Relaxed structures: F-43m GaN(110) on R-3m Sb2Te3(0001)

7 cells of GaN(110) on 6 of Sb2Te3(0001), with [001] along [1-210]; the film is strained by +0.0% and −4.8% in the plane and +2.2% along its normal. The learned potential PET-MAD placed the film on the substrate, for up to three pairs of terminations. DFT then relaxed up to 6 Å on each side of the interface, with the rest of the substrate held and the rest of the film rigid, and the same atoms of each slab alone.

The interface (84 Ga, 84 N, 36 Sb and 54 Te atoms), relaxed in r2SCAN+rVV10:
258
Lattice="4.2821 0 0 0 22.2503 0 0 0 64" pbc="T T F"
Te 0.005 0 7.619
Te 2.146 3.709 7.619
Te 0.005 7.417 7.619
Te 2.146 11.125 7.619
Te 0.005 14.834 7.619
Te 2.146 18.542 7.619
Sb 2.145 1.239 9.31
Sb 0.004 4.948 9.31
Sb 2.145 8.656 9.31
Sb 0.004 12.364 9.31
Sb 2.145 16.073 9.31
Sb 0.004 19.781 9.31
Te 0.002 2.474 11.282
Te 2.143 6.183 11.282
Te 0.002 9.891 11.282
Te 2.143 13.6 11.282
Te 0.002 17.308 11.282
Te 2.143 21.016 11.282
Sb 0 0 13.25
Sb 2.141 3.708 13.25
Sb 0 7.417 13.25
Sb 2.141 11.125 13.25
Sb 0 14.834 13.25
Sb 2.141 18.542 13.25
Te 2.141 1.236 14.951
Te 0 4.944 14.951
Te 2.141 8.653 14.951
Te 0 12.361 14.951
Te 2.141 16.07 14.951
Te 0 19.778 14.951
Te 0 2.472 17.98
Te 2.141 6.181 17.98
Te 0 9.889 17.98
Te 2.141 13.597 17.98
Te 0 17.306 17.98
Te 2.141 21.014 17.98
Sb 0 0 19.681
Sb 2.141 3.708 19.681
Sb 0 7.417 19.681
Sb 2.141 11.125 19.681
Sb 0 14.834 19.681
Sb 2.141 18.542 19.681
Te 2.141 1.236 21.655
Te 0 4.944 21.655
Te 2.141 8.653 21.655
Te 0 12.361 21.655
Te 2.141 16.07 21.655
Te 0 19.778 21.655
Sb 0 2.472 23.628
Sb 2.141 6.181 23.628
Sb 0 9.889 23.628
Sb 2.141 13.597 23.628
Sb 0 17.306 23.628
Sb 2.141 21.014 23.628
Te 0 0 25.33
Te 2.141 3.708 25.33
Te 0 7.417 25.33
Te 2.141 11.125 25.33
Te 0 14.834 25.33
Te 2.141 18.542 25.33
Te 2.141 1.236 28.358
Te 0 4.944 28.358
Te 2.141 8.653 28.358
Te 0 12.361 28.358
Te 2.141 16.07 28.358
Te 0 19.778 28.358
Sb 0 2.472 30.06
Sb 2.141 6.181 30.06
Sb 0 9.889 30.06
Sb 2.141 13.597 30.06
Sb 0 17.306 30.06
Sb 2.141 21.014 30.06
Te 2.112 11.131 31.99
Te 0.054 14.842 32.032
Te 2.096 18.532 31.977
Te 2.11 3.705 32.06
Te 0.037 7.438 32.077
Te 0.027 22.238 32.068
Sb 2.061 1.265 34.043
Sb 0.033 4.929 33.989
Sb 0.071 12.299 33.982
Sb 0.035 19.715 33.966
Sb 2.045 8.688 34.055
Sb 2.059 16.066 34.065
Te 2.055 6.251 35.644
Te 2.082 13.585 35.628
Te 2.055 20.953 35.622
Te 0.05 2.496 35.796
Te 0.088 9.95 35.84
Te 0.084 17.259 35.842
N 2.804 2.323 38.501
N 2.826 5.479 38.52
N 2.795 8.671 38.457
N 2.795 11.849 38.456
N 2.799 15.06 38.466
N 2.798 18.236 38.456
N 2.837 21.418 38.532
Ga 1.854 10.263 38.599
Ga 1.883 13.454 38.623
Ga 1.861 16.643 38.609
Ga 1.906 0.737 38.72
Ga 1.896 3.909 38.706
Ga 1.895 7.077 38.654
Ga 1.903 19.828 38.668
Ga 3.864 2.326 40.127
Ga 3.869 5.502 40.132
N 0.649 7.093 40.123
Ga 3.85 8.685 40.081
N 0.644 10.267 40.105
Ga 3.848 11.855 40.074
N 0.639 13.451 40.1
Ga 3.852 15.049 40.081
N 0.647 16.637 40.11
Ga 3.854 18.219 40.085
N 0.654 19.808 40.13
Ga 3.876 21.398 40.144
N 0.653 0.742 40.161
N 0.651 3.909 40.157
N 2.802 8.686 41.74
Ga 1.71 10.275 41.742
N 2.799 11.862 41.735
Ga 1.708 13.45 41.741
N 2.799 15.039 41.738
Ga 1.713 16.627 41.747
N 2.805 18.216 41.742
Ga 1.725 0.737 41.789
N 2.804 2.327 41.766
Ga 1.724 3.918 41.784
N 2.8 5.509 41.766
Ga 1.715 7.102 41.761
Ga 1.72 19.799 41.768
N 2.801 21.394 41.771
N 0.652 0.735 43.384
Ga 3.856 2.328 43.382
N 0.652 3.918 43.382
Ga 3.854 5.512 43.379
N 0.655 7.099 43.374
Ga 3.849 8.69 43.365
N 0.656 10.275 43.367
Ga 3.847 11.863 43.361
N 0.656 13.45 43.367
Ga 3.848 15.037 43.363
N 0.657 16.627 43.368
Ga 3.851 18.212 43.368
N 0.655 19.803 43.376
Ga 3.856 21.392 43.383
Ga 1.712 0.737 44.993
N 2.797 2.326 44.993
Ga 1.712 3.915 44.993
N 2.797 5.505 44.993
Ga 1.712 7.094 44.993
N 2.797 8.683 44.993
Ga 1.712 10.272 44.993
N 2.797 11.862 44.993
Ga 1.712 13.451 44.993
N 2.797 15.041 44.993
Ga 1.712 16.63 44.993
N 2.797 18.219 44.993
Ga 1.712 19.808 44.993
N 2.797 21.398 44.993
N 0.656 0.737 46.618
Ga 3.853 2.326 46.618
N 0.656 3.915 46.618
Ga 3.853 5.505 46.618
N 0.656 7.094 46.618
Ga 3.853 8.683 46.618
N 0.656 10.273 46.618
Ga 3.853 11.862 46.618
N 0.656 13.451 46.618
Ga 3.853 15.04 46.618
N 0.656 16.63 46.618
Ga 3.853 18.219 46.618
N 0.656 19.808 46.618
Ga 3.853 21.398 46.618
Ga 1.712 0.737 48.243
N 2.797 2.326 48.242
Ga 1.712 3.915 48.243
N 2.797 5.505 48.242
Ga 1.712 7.094 48.243
N 2.797 8.683 48.242
Ga 1.712 10.272 48.243
N 2.797 11.862 48.242
Ga 1.712 13.451 48.243
N 2.797 15.041 48.242
Ga 1.712 16.63 48.243
N 2.797 18.219 48.242
Ga 1.712 19.808 48.243
N 2.797 21.398 48.242
N 0.656 0.737 49.867
Ga 3.853 2.326 49.867
N 0.656 3.915 49.867
Ga 3.853 5.505 49.867
N 0.656 7.094 49.867
Ga 3.853 8.683 49.867
N 0.656 10.273 49.867
Ga 3.853 11.862 49.867
N 0.656 13.451 49.867
Ga 3.853 15.04 49.867
N 0.656 16.63 49.867
Ga 3.853 18.219 49.867
N 0.656 19.808 49.867
Ga 3.853 21.398 49.867
Ga 1.712 0.737 51.492
N 2.797 2.326 51.491
Ga 1.712 3.915 51.492
N 2.797 5.505 51.491
Ga 1.712 7.094 51.492
N 2.797 8.683 51.491
Ga 1.712 10.272 51.492
N 2.797 11.862 51.491
Ga 1.712 13.451 51.492
N 2.797 15.041 51.491
Ga 1.712 16.63 51.492
N 2.797 18.219 51.491
Ga 1.712 19.808 51.492
N 2.797 21.398 51.491
N 0.665 0.737 53.117
Ga 3.862 2.326 53.094
N 0.665 3.915 53.117
Ga 3.862 5.505 53.094
N 0.665 7.094 53.117
Ga 3.862 8.683 53.094
N 0.665 10.272 53.117
Ga 3.862 11.862 53.094
N 0.665 13.451 53.117
Ga 3.862 15.04 53.094
N 0.665 16.63 53.117
Ga 3.862 18.219 53.094
N 0.665 19.808 53.117
Ga 3.862 21.398 53.094
N 2.792 2.325 54.729
N 2.792 5.504 54.729
N 2.792 8.682 54.729
N 2.792 11.861 54.729
N 2.792 15.04 54.729
N 2.792 18.218 54.729
N 2.792 21.397 54.729
Ga 1.724 0.736 54.77
Ga 1.724 3.914 54.77
Ga 1.724 7.093 54.77
Ga 1.724 10.271 54.77
Ga 1.724 13.45 54.77
Ga 1.724 16.629 54.77
Ga 1.724 19.807 54.77
Ga 4.061 2.325 56.168
Ga 4.061 5.503 56.168
Ga 4.061 8.682 56.168
Ga 4.061 11.861 56.168
Ga 4.061 15.039 56.168
Ga 4.061 18.218 56.168
Ga 4.061 21.396 56.168
N 0.666 0.736 56.397
N 0.666 3.914 56.397
N 0.666 7.093 56.397
N 0.666 10.272 56.397
N 0.666 13.45 56.397
N 0.666 16.629 56.397
N 0.666 19.808 56.397

The strained slab of F-43m GaN(110) alone (84 Ga and 84 N atoms), relaxed in r2SCAN+rVV10:
168
Lattice="4.2821 0 0 0 22.2503 0 0 0 32" pbc="T T F"
N 2.809 2.325 7.03
N 2.809 5.504 7.03
N 2.809 8.682 7.03
N 2.809 11.861 7.03
N 2.809 15.04 7.03
N 2.809 18.218 7.03
N 2.809 21.397 7.03
Ga 1.916 0.736 7.252
Ga 1.916 3.914 7.252
Ga 1.916 7.093 7.252
Ga 1.916 10.272 7.252
Ga 1.916 13.45 7.252
Ga 1.916 16.629 7.252
Ga 1.916 19.807 7.252
N 0.646 0.736 8.697
Ga 3.859 2.325 8.661
N 0.646 3.915 8.697
Ga 3.859 5.504 8.661
N 0.646 7.093 8.697
Ga 3.859 8.682 8.661
N 0.646 10.272 8.697
Ga 3.859 11.861 8.661
N 0.646 13.45 8.697
Ga 3.86 15.04 8.661
N 0.646 16.629 8.697
Ga 3.86 18.218 8.661
N 0.646 19.808 8.697
Ga 3.86 21.397 8.661
Ga 1.715 0.736 10.332
N 2.801 2.325 10.315
Ga 1.715 3.915 10.332
N 2.801 5.504 10.315
Ga 1.715 7.093 10.333
N 2.801 8.683 10.315
Ga 1.715 10.272 10.332
N 2.801 11.861 10.315
Ga 1.715 13.45 10.333
N 2.801 15.04 10.315
Ga 1.715 16.629 10.333
N 2.801 18.218 10.315
Ga 1.715 19.808 10.332
N 2.801 21.397 10.315
N 0.653 0.736 11.943
Ga 3.849 2.325 11.937
N 0.652 3.915 11.943
Ga 3.849 5.504 11.937
N 0.652 7.093 11.943
Ga 3.849 8.683 11.937
N 0.652 10.272 11.943
Ga 3.849 11.861 11.937
N 0.653 13.451 11.943
Ga 3.849 15.04 11.937
N 0.653 16.629 11.943
Ga 3.849 18.218 11.937
N 0.653 19.808 11.942
Ga 3.849 21.397 11.937
Ga 1.71 0.736 13.56
N 2.796 2.326 13.559
Ga 1.71 3.915 13.56
N 2.796 5.504 13.559
Ga 1.71 7.093 13.56
N 2.796 8.683 13.559
Ga 1.71 10.272 13.56
N 2.796 11.861 13.559
Ga 1.71 13.45 13.56
N 2.796 15.04 13.559
Ga 1.71 16.629 13.56
N 2.796 18.219 13.559
Ga 1.71 19.808 13.56
N 2.796 21.397 13.559
N 0.655 0.736 15.184
Ga 3.851 2.325 15.184
N 0.655 3.915 15.184
Ga 3.851 5.504 15.184
N 0.655 7.093 15.184
Ga 3.851 8.683 15.184
N 0.655 10.272 15.184
Ga 3.851 11.861 15.184
N 0.655 13.451 15.184
Ga 3.851 15.04 15.184
N 0.655 16.629 15.184
Ga 3.851 18.218 15.184
N 0.655 19.808 15.184
Ga 3.851 21.397 15.184
Ga 1.71 0.736 16.809
N 2.796 2.326 16.809
Ga 1.71 3.915 16.809
N 2.796 5.504 16.809
Ga 1.71 7.093 16.809
N 2.796 8.683 16.809
Ga 1.71 10.272 16.809
N 2.796 11.861 16.809
Ga 1.71 13.45 16.809
N 2.796 15.04 16.809
Ga 1.71 16.629 16.809
N 2.796 18.219 16.809
Ga 1.71 19.808 16.809
N 2.796 21.397 16.809
N 0.655 0.736 18.433
Ga 3.851 2.325 18.434
N 0.655 3.915 18.433
Ga 3.851 5.504 18.434
N 0.655 7.093 18.433
Ga 3.851 8.683 18.434
N 0.655 10.272 18.433
Ga 3.851 11.861 18.434
N 0.655 13.451 18.433
Ga 3.851 15.04 18.434
N 0.655 16.629 18.433
Ga 3.851 18.218 18.434
N 0.655 19.808 18.433
Ga 3.851 21.397 18.434
Ga 1.71 0.736 20.058
N 2.796 2.326 20.058
Ga 1.71 3.915 20.058
N 2.796 5.504 20.058
Ga 1.71 7.093 20.058
N 2.796 8.683 20.058
Ga 1.71 10.272 20.058
N 2.796 11.861 20.058
Ga 1.71 13.45 20.058
N 2.796 15.04 20.058
Ga 1.71 16.629 20.058
N 2.796 18.219 20.058
Ga 1.71 19.808 20.058
N 2.796 21.397 20.058
N 0.663 0.736 21.683
Ga 3.86 2.325 21.66
N 0.663 3.915 21.683
Ga 3.86 5.504 21.66
N 0.663 7.093 21.683
Ga 3.86 8.683 21.66
N 0.663 10.272 21.683
Ga 3.86 11.861 21.66
N 0.663 13.45 21.683
Ga 3.86 15.04 21.66
N 0.663 16.629 21.683
Ga 3.86 18.219 21.66
N 0.663 19.808 21.683
Ga 3.86 21.397 21.66
Ga 1.722 0.735 23.336
N 2.79 2.325 23.296
Ga 1.722 3.914 23.336
N 2.79 5.503 23.296
Ga 1.722 7.092 23.336
N 2.79 8.682 23.296
Ga 1.722 10.271 23.336
N 2.79 11.86 23.296
Ga 1.722 13.45 23.336
N 2.79 15.039 23.296
Ga 1.722 16.628 23.336
N 2.79 18.218 23.296
Ga 1.722 19.807 23.336
N 2.79 21.396 23.296
Ga 4.059 2.324 24.734
Ga 4.059 5.503 24.734
Ga 4.059 8.682 24.734
Ga 4.059 11.86 24.734
Ga 4.059 15.039 24.734
Ga 4.059 18.217 24.734
Ga 4.059 21.396 24.734
N 0.664 0.735 24.963
N 0.664 3.914 24.963
N 0.664 7.093 24.963
N 0.664 10.271 24.963
N 0.664 13.45 24.963
N 0.664 16.628 24.963
N 0.664 19.807 24.963
